Relaxed point defects in Ti2NbAlB8 (P6/mmm)

Each is one defect in a periodic cell, named by the atoms that it adds and removes. Nearby atoms may have rearranged, and its site needn't be the most stable one. Unless it was free, the lattice is the bulk crystal's, which may come from another functional.

One interstitial H atom (Al4B32HNb4Ti8), relaxed in r2SCAN with the lattice free:
49
Lattice="3.0324 5.2523 0 3.0324 -5.2523 0 0 0 -13.1904" pbc="T T T"
Nb 3.036 -0.005 -13.181
Nb 1.518 2.623 -13.181
Nb 3.034 5.248 -13.181
B 3.035 -3.506 -11.483
B 3.035 -1.755 -11.482
B 1.518 -0.879 -11.483
B 4.551 -0.88 -11.477
B 1.518 0.871 -11.476
B 4.551 0.871 -11.482
B 3.034 1.746 -11.483
B 3.035 3.497 -11.482
Ti 1.518 -2.63 -9.935
Ti 0.004 -0.003 -9.927
Ti 3.033 -0.003 -9.927
Ti 1.518 2.62 -9.927
B 3.035 -3.506 -8.241
B 3.033 -1.756 -8.236
B 1.518 -0.88 -8.241
B 4.551 -0.88 -8.233
B 1.518 0.871 -8.223
B 4.551 0.874 -8.236
B 3.035 1.747 -8.241
B 3.037 3.496 -8.236
Al 1.518 -2.63 -6.625
Al 4.551 -2.611 -6.621
Al 3.051 -0.014 -6.621
Al 6.05 -0.014 -6.621
B 3.021 -3.498 -5.034
B 3.034 -1.755 -4.996
B 1.518 -0.895 -5.034
B 4.551 -0.88 -4.986
B 1.518 0.871 -5.008
B 4.551 0.872 -4.996
B 3.048 1.754 -5.034
B 3.035 3.497 -4.996
H 1.518 0.871 -3.609
Ti 1.518 -2.63 -3.284
Ti 4.551 -2.602 -3.264
Ti 3.059 -0.018 -3.264
Ti 6.042 -0.018 -3.264
B 3.033 -3.505 -1.708
B 3.033 -1.756 -1.704
B 1.518 -0.881 -1.708
B 4.551 -0.88 -1.687
B 1.518 0.871 -1.654
B 4.551 0.873 -1.704
B 3.036 1.748 -1.708
B 3.036 3.497 -1.704
Nb 1.518 -2.63 -0.003
